Relaxed structures from a DFT study of atomic N adsorbed on Si-terminated CoSi2(111) precovered with 16.1 Si per nm²

They can include metastable forms and reference structures, such as a clean host or a free molecule. Learned potentials proposed many of the starting structures, and made any amorphous part.

A slab (Co36NSi90), relaxed in rev-vdW-DF2 with the first 54 atoms held:
127
Lattice="11.3475 0 0 -5.6737 9.8272 0 0 0 27.5" pbc="T T F"
Si 0 2.184 6
Si 3.783 2.184 6
Si 7.565 2.184 6
Si -1.891 5.46 6
Si 1.891 5.46 6
Si 5.674 5.46 6
Si -3.782 8.735 6
Si 0 8.735 6
Si 3.783 8.735 6
Co 1.891 1.092 6.772
Co 5.674 1.092 6.772
Co 9.456 1.092 6.772
Co 0 4.368 6.772
Co 3.783 4.368 6.772
Co 7.565 4.368 6.772
Co -1.891 7.643 6.772
Co 1.891 7.643 6.772
Co 5.674 7.643 6.772
Si 0 0 7.544
Si 3.783 0 7.544
Si 7.565 0 7.544
Si -1.891 3.276 7.544
Si 1.891 3.276 7.544
Si 5.674 3.276 7.544
Si -3.783 6.552 7.544
Si 0 6.552 7.544
Si 3.783 6.552 7.544
Si 1.891 1.092 9.088
Si 5.674 1.092 9.088
Si 9.456 1.092 9.088
Si 0 4.368 9.088
Si 3.783 4.368 9.088
Si 7.565 4.368 9.088
Si -1.891 7.643 9.088
Si 1.891 7.643 9.088
Si 5.674 7.643 9.088
Co 0 0 9.861
Co 3.783 0 9.861
Co 7.565 0 9.861
Co -1.891 3.276 9.861
Co 1.891 3.276 9.861
Co 5.674 3.276 9.861
Co -3.783 6.552 9.861
Co 0 6.552 9.861
Co 3.783 6.552 9.861
Si 0 2.184 10.633
Si 3.783 2.184 10.633
Si 7.565 2.184 10.633
Si -1.891 5.46 10.633
Si 1.891 5.46 10.633
Si 5.674 5.46 10.633
Si -3.782 8.735 10.633
Si 0 8.735 10.633
Si 3.783 8.735 10.633
Si -1.865 3.261 12.181
Si 1.913 3.261 12.18
Si 5.706 3.264 12.184
Si -3.754 6.535 12.18
Si 0.019 6.53 12.181
Si 3.823 6.539 12.187
Si -5.647 9.812 12.183
Si -1.864 9.808 12.18
Si 1.929 9.821 12.187
Co 0.018 2.17 12.947
Co 3.804 2.171 12.933
Co 1.914 5.452 12.936
Co -3.762 8.719 12.945
Co 0.03 8.719 12.934
Co 7.593 2.187 12.965
Co -1.877 5.44 12.952
Co 5.713 5.444 12.965
Co 3.814 8.727 12.964
Si 1.902 1.079 13.7
Si 5.695 1.082 13.69
Si 9.474 1.087 13.732
Si 0.016 4.359 13.702
Si 3.802 4.363 13.691
Si -1.873 7.63 13.699
Si 1.918 7.639 13.708
Si 5.694 7.634 13.731
Si 7.588 4.362 13.759
Si 0.016 2.173 15.246
Si 3.787 2.165 15.221
Si -1.877 5.449 15.25
Si 1.908 5.46 15.231
Si -3.767 8.723 15.245
Si 0.029 8.715 15.229
Si 7.592 2.184 15.263
Si 5.705 5.45 15.263
Si 3.826 8.737 15.275
Co 1.907 1.083 16.044
Co 5.687 1.064 16.013
Co 0.019 4.366 16.034
Co 3.782 4.364 16.016
Co -1.868 7.638 16.029
Co 1.92 7.639 16.047
Co 9.475 1.107 16.086
Co 5.715 7.62 16.081
Co 7.582 4.362 16.173
Si 5.614 3.223 16.711
Si -1.853 3.272 16.834
Si 1.904 3.265 16.756
Si 3.807 6.545 16.773
Si -3.748 6.562 16.834
Si 0.032 6.556 16.765
Si -5.664 9.811 16.788
Si -1.879 9.82 16.755
Si 1.91 9.824 16.771
Si 5.642 1.03 18.327
Si 7.36 4.188 18.344
Si 3.748 4.335 18.332
Si 0.063 4.409 18.342
Si -1.806 7.643 18.336
Si 1.903 1.075 18.365
Si 9.41 1.19 18.438
Si 5.77 7.526 18.439
Si 1.969 7.662 18.367
Si 7.543 0.016 19.414
Si 5.532 3.153 19.399
Si 1.886 3.255 19.409
Si 3.816 6.492 19.409
Si 0.087 6.582 19.408
Si -1.897 9.792 19.414
Si 5.674 9.805 19.354
Si -1.735 3.528 19.698
N 8.345 4.799 19.653
Si -3.449 6.533 19.706

A slab (Co36NSi90), relaxed in rev-vdW-DF2 with the first 54 atoms held:
127
Lattice="11.3475 0 0 -5.6737 9.8272 0 0 0 27.5" pbc="T T F"
Si 0 2.184 6
Si 3.783 2.184 6
Si 7.565 2.184 6
Si -1.891 5.46 6
Si 1.891 5.46 6
Si 5.674 5.46 6
Si -3.782 8.735 6
Si 0 8.735 6
Si 3.783 8.735 6
Co 1.891 1.092 6.772
Co 5.674 1.092 6.772
Co 9.456 1.092 6.772
Co 0 4.368 6.772
Co 3.783 4.368 6.772
Co 7.565 4.368 6.772
Co -1.891 7.643 6.772
Co 1.891 7.643 6.772
Co 5.674 7.643 6.772
Si 0 0 7.544
Si 3.783 0 7.544
Si 7.565 0 7.544
Si -1.891 3.276 7.544
Si 1.891 3.276 7.544
Si 5.674 3.276 7.544
Si -3.783 6.552 7.544
Si 0 6.552 7.544
Si 3.783 6.552 7.544
Si 1.891 1.092 9.088
Si 5.674 1.092 9.088
Si 9.456 1.092 9.088
Si 0 4.368 9.088
Si 3.783 4.368 9.088
Si 7.565 4.368 9.088
Si -1.891 7.643 9.088
Si 1.891 7.643 9.088
Si 5.674 7.643 9.088
Co 0 0 9.861
Co 3.783 0 9.861
Co 7.565 0 9.861
Co -1.891 3.276 9.861
Co 1.891 3.276 9.861
Co 5.674 3.276 9.861
Co -3.783 6.552 9.861
Co 0 6.552 9.861
Co 3.783 6.552 9.861
Si 0 2.184 10.633
Si 3.783 2.184 10.633
Si 7.565 2.184 10.633
Si -1.891 5.46 10.633
Si 1.891 5.46 10.633
Si 5.674 5.46 10.633
Si -3.782 8.735 10.633
Si 0 8.735 10.633
Si 3.783 8.735 10.633
Si -1.872 3.268 12.186
Si 1.919 3.254 12.182
Si 5.699 3.261 12.182
Si -3.751 6.538 12.179
Si 0.027 6.536 12.183
Si 3.815 6.538 12.182
Si -5.639 9.807 12.181
Si -1.864 9.807 12.179
Si 1.908 9.815 12.186
Co 0.018 2.165 12.936
Co 3.807 2.163 12.947
Co 1.92 5.443 12.933
Co 5.704 5.449 12.947
Co 3.808 8.729 12.936
Co 7.579 2.176 12.963
Co -1.869 5.461 12.964
Co -3.752 8.718 12.954
Co 0.01 8.715 12.964
Si 1.908 1.078 13.706
Si 5.688 1.078 13.73
Si 9.467 1.085 13.708
Si 0.019 4.355 13.688
Si 3.811 4.351 13.701
Si 7.585 4.362 13.73
Si 1.912 7.633 13.688
Si 5.694 7.636 13.706
Si -1.879 7.637 13.754
Si 0.015 2.161 15.23
Si 3.805 2.168 15.248
Si 1.929 5.438 15.219
Si 5.699 5.448 15.248
Si -3.76 8.722 15.25
Si 3.81 8.733 15.23
Si 7.564 2.184 15.275
Si -1.876 5.458 15.263
Si 0.009 8.723 15.263
Co 1.905 1.079 16.036
Co 9.466 1.086 16.045
Co 0.026 4.335 16.012
Co 3.806 4.354 16.044
Co 1.932 7.637 16.012
Co 5.692 7.638 16.036
Co 5.671 1.068 16.083
Co 7.585 4.381 16.083
Co -1.873 7.633 16.165
Si 0.092 6.498 16.709
Si 0.001 -0.001 16.768
Si 3.785 0.006 16.833
Si -1.878 3.27 16.771
Si 1.915 3.263 16.756
Si 5.704 3.258 16.79
Si 3.805 6.537 16.756
Si 7.561 6.546 16.833
Si 1.903 9.819 16.771
Si 1.844 1.095 18.342
Si 0.067 4.315 18.329
Si -1.637 7.497 18.339
Si 1.97 7.612 18.329
Si 5.648 7.683 18.342
Si 5.627 0.974 18.434
Si 9.423 1.111 18.366
Si 3.809 4.352 18.366
Si 7.644 4.467 18.434
Si 11.298 0.028 19.409
Si -1.836 3.293 19.407
Si 1.931 3.25 19.411
Si 5.713 3.253 19.355
Si 0.182 6.447 19.387
Si 3.824 6.53 19.411
Si 1.903 9.771 19.407
N -2.644 8.078 19.646
Si -3.904 6.807 19.691
Si -2.173 9.805 19.691

A slab (Co36NSi90), relaxed in rev-vdW-DF2 with the first 54 atoms held:
127
Lattice="11.3475 0 0 -5.6737 9.8272 0 0 0 27.5" pbc="T T F"
Si 0 2.184 6
Si 3.783 2.184 6
Si 7.565 2.184 6
Si -1.891 5.46 6
Si 1.891 5.46 6
Si 5.674 5.46 6
Si -3.782 8.735 6
Si 0 8.735 6
Si 3.783 8.735 6
Co 1.891 1.092 6.772
Co 5.674 1.092 6.772
Co 9.456 1.092 6.772
Co 0 4.368 6.772
Co 3.783 4.368 6.772
Co 7.565 4.368 6.772
Co -1.891 7.643 6.772
Co 1.891 7.643 6.772
Co 5.674 7.643 6.772
Si 0 0 7.544
Si 3.783 0 7.544
Si 7.565 0 7.544
Si -1.891 3.276 7.544
Si 1.891 3.276 7.544
Si 5.674 3.276 7.544
Si -3.783 6.552 7.544
Si 0 6.552 7.544
Si 3.783 6.552 7.544
Si 1.891 1.092 9.088
Si 5.674 1.092 9.088
Si 9.456 1.092 9.088
Si 0 4.368 9.088
Si 3.783 4.368 9.088
Si 7.565 4.368 9.088
Si -1.891 7.643 9.088
Si 1.891 7.643 9.088
Si 5.674 7.643 9.088
Co 0 0 9.861
Co 3.783 0 9.861
Co 7.565 0 9.861
Co -1.891 3.276 9.861
Co 1.891 3.276 9.861
Co 5.674 3.276 9.861
Co -3.783 6.552 9.861
Co 0 6.552 9.861
Co 3.783 6.552 9.861
Si 0 2.184 10.633
Si 3.783 2.184 10.633
Si 7.565 2.184 10.633
Si -1.891 5.46 10.633
Si 1.891 5.46 10.633
Si 5.674 5.46 10.633
Si -3.782 8.735 10.633
Si 0 8.735 10.633
Si 3.783 8.735 10.633
Si -1.863 3.269 12.183
Si 1.92 3.258 12.182
Si 5.703 3.257 12.182
Si -3.751 6.537 12.186
Si 0.026 6.539 12.185
Si 3.811 6.535 12.18
Si -5.638 9.801 12.183
Si -1.862 9.806 12.179
Si 1.914 9.801 12.185
Co 0.021 2.169 12.932
Co 3.808 2.17 12.944
Co 7.591 2.169 12.935
Co 1.916 5.447 12.94
Co 5.697 5.445 12.938
Co 3.808 8.714 12.95
Co -1.867 5.459 12.961
Co -3.746 8.714 12.969
Co 0.013 8.715 12.972
Si 1.906 1.083 13.694
Si 5.694 1.082 13.704
Si 9.474 1.075 13.695
Si 0.02 4.36 13.699
Si 3.801 4.361 13.707
Si 7.584 4.359 13.701
Si 1.909 7.627 13.714
Si 5.696 7.627 13.714
Si -1.872 7.628 13.772
Si 0.006 2.165 15.22
Si 3.806 2.182 15.236
Si 7.599 2.167 15.226
Si 1.912 5.447 15.239
Si 5.698 5.448 15.24
Si 3.806 8.704 15.247
Si -1.869 5.46 15.271
Si -3.757 8.71 15.272
Si 0.021 8.711 15.276
Co 1.889 1.106 16.031
Co 9.474 1.067 16.035
Co 0.023 4.34 16.027
Co 7.584 4.343 16.031
Co 5.713 1.106 16.05
Co 3.805 4.356 16.051
Co 1.908 7.621 16.06
Co 5.702 7.62 16.061
Co -1.871 7.619 16.191
Si -1.879 9.821 16.641
Si -1.873 3.252 16.744
Si 1.917 3.285 16.768
Si 5.691 3.287 16.771
Si 0.031 6.514 16.83
Si 3.804 6.54 16.781
Si 7.572 6.514 16.837
Si 1.916 9.806 16.763
Si 5.683 9.805 16.755
Si 1.802 1.188 18.339
Si 0.031 4.281 18.323
Si 7.585 4.29 18.324
Si 9.482 1.04 18.363
Si 5.827 1.202 18.365
Si 3.81 4.371 18.371
Si 1.901 7.607 18.381
Si 5.715 7.609 18.383
Si -1.869 7.416 18.597
Si 3.813 0.296 19.13
Si 9.481 3.223 19.393
Si 3.808 6.546 19.425
Si -5.646 9.796 19.409
Si 1.924 9.791 19.417
Si 1.915 3.321 19.464
Si 5.708 3.335 19.478
Si 0.117 6.359 19.456
Si 7.493 6.361 19.477
N -1.872 8.616 19.821

A slab (Co36NSi90), relaxed in rev-vdW-DF2 with the first 54 atoms held:
127
Lattice="11.3475 0 0 -5.6737 9.8272 0 0 0 27.5" pbc="T T F"
Si 0 2.184 6
Si 3.783 2.184 6
Si 7.565 2.184 6
Si -1.891 5.46 6
Si 1.891 5.46 6
Si 5.674 5.46 6
Si -3.782 8.735 6
Si 0 8.735 6
Si 3.783 8.735 6
Co 1.891 1.092 6.772
Co 5.674 1.092 6.772
Co 9.456 1.092 6.772
Co 0 4.368 6.772
Co 3.783 4.368 6.772
Co 7.565 4.368 6.772
Co -1.891 7.643 6.772
Co 1.891 7.643 6.772
Co 5.674 7.643 6.772
Si 0 0 7.544
Si 3.783 0 7.544
Si 7.565 0 7.544
Si -1.891 3.276 7.544
Si 1.891 3.276 7.544
Si 5.674 3.276 7.544
Si -3.783 6.552 7.544
Si 0 6.552 7.544
Si 3.783 6.552 7.544
Si 1.891 1.092 9.088
Si 5.674 1.092 9.088
Si 9.456 1.092 9.088
Si 0 4.368 9.088
Si 3.783 4.368 9.088
Si 7.565 4.368 9.088
Si -1.891 7.643 9.088
Si 1.891 7.643 9.088
Si 5.674 7.643 9.088
Co 0 0 9.861
Co 3.783 0 9.861
Co 7.565 0 9.861
Co -1.891 3.276 9.861
Co 1.891 3.276 9.861
Co 5.674 3.276 9.861
Co -3.783 6.552 9.861
Co 0 6.552 9.861
Co 3.783 6.552 9.861
Si 0 2.184 10.633
Si 3.783 2.184 10.633
Si 7.565 2.184 10.633
Si -1.891 5.46 10.633
Si 1.891 5.46 10.633
Si 5.674 5.46 10.633
Si -3.782 8.735 10.633
Si 0 8.735 10.633
Si 3.783 8.735 10.633
Si -1.863 3.26 12.186
Si 1.92 3.265 12.182
Si 5.706 3.26 12.185
Si -3.753 6.532 12.185
Si 0.027 6.538 12.181
Si 3.814 6.533 12.184
Si -5.65 9.807 12.182
Si -1.863 9.811 12.182
Si 1.916 9.81 12.181
Co 0.027 2.168 12.941
Co 3.808 2.173 12.941
Co 1.918 5.452 12.947
Co -3.761 8.719 12.941
Co 3.802 8.715 12.947
Co 7.591 2.172 12.953
Co -1.868 5.443 12.953
Co 5.705 5.442 12.953
Co 0.022 8.722 12.956
Si 1.915 1.078 13.699
Si 5.693 1.081 13.707
Si 9.477 1.076 13.698
Si 0.025 4.357 13.698
Si 3.802 4.359 13.711
Si 7.586 4.355 13.732
Si -1.872 7.632 13.707
Si 1.906 7.635 13.724
Si 5.691 7.631 13.711
Si 0.033 2.165 15.232
Si 3.809 2.173 15.233
Si 5.698 5.446 15.249
Si 1.919 5.459 15.249
Si -3.76 8.718 15.233
Si 3.797 8.712 15.248
Si 7.586 2.162 15.253
Si -1.861 5.452 15.253
Si 0.018 8.725 15.261
Co 1.921 1.075 16.042
Co 9.488 1.066 16.039
Co 0.039 4.353 16.039
Co 5.689 1.094 16.053
Co 7.603 4.346 16.093
Co 3.805 4.36 16.054
Co -1.885 7.629 16.053
Co 1.901 7.637 16.085
Co 5.691 7.628 16.054
Si 1.927 3.25 16.749
Si -1.861 3.258 16.692
Si -5.633 9.809 16.749
Si 7.585 0.004 16.762
Si 5.674 3.273 16.785
Si 0.007 6.532 16.762
Si 3.791 6.547 16.785
Si -3.78 6.553 16.785
Si -1.865 9.812 16.768
Si 9.694 1.128 18.32
Si 0.088 4.144 18.32
Si 1.967 1.048 18.366
Si 5.704 1.122 18.374
Si 3.726 4.379 18.375
Si 7.354 4.489 18.357
Si -1.902 7.603 18.374
Si 1.896 7.64 18.429
Si 5.636 7.687 18.375
N -1.384 2.983 18.518
Si 7.665 0.128 19.354
Si 5.581 3.304 19.434
Si -0.061 6.401 19.354
Si 3.788 6.548 19.437
Si 7.494 6.618 19.434
Si -1.82 9.786 19.413
Si 1.941 3.203 19.46
Si -5.586 9.82 19.46
Si 8.886 3.604 19.913
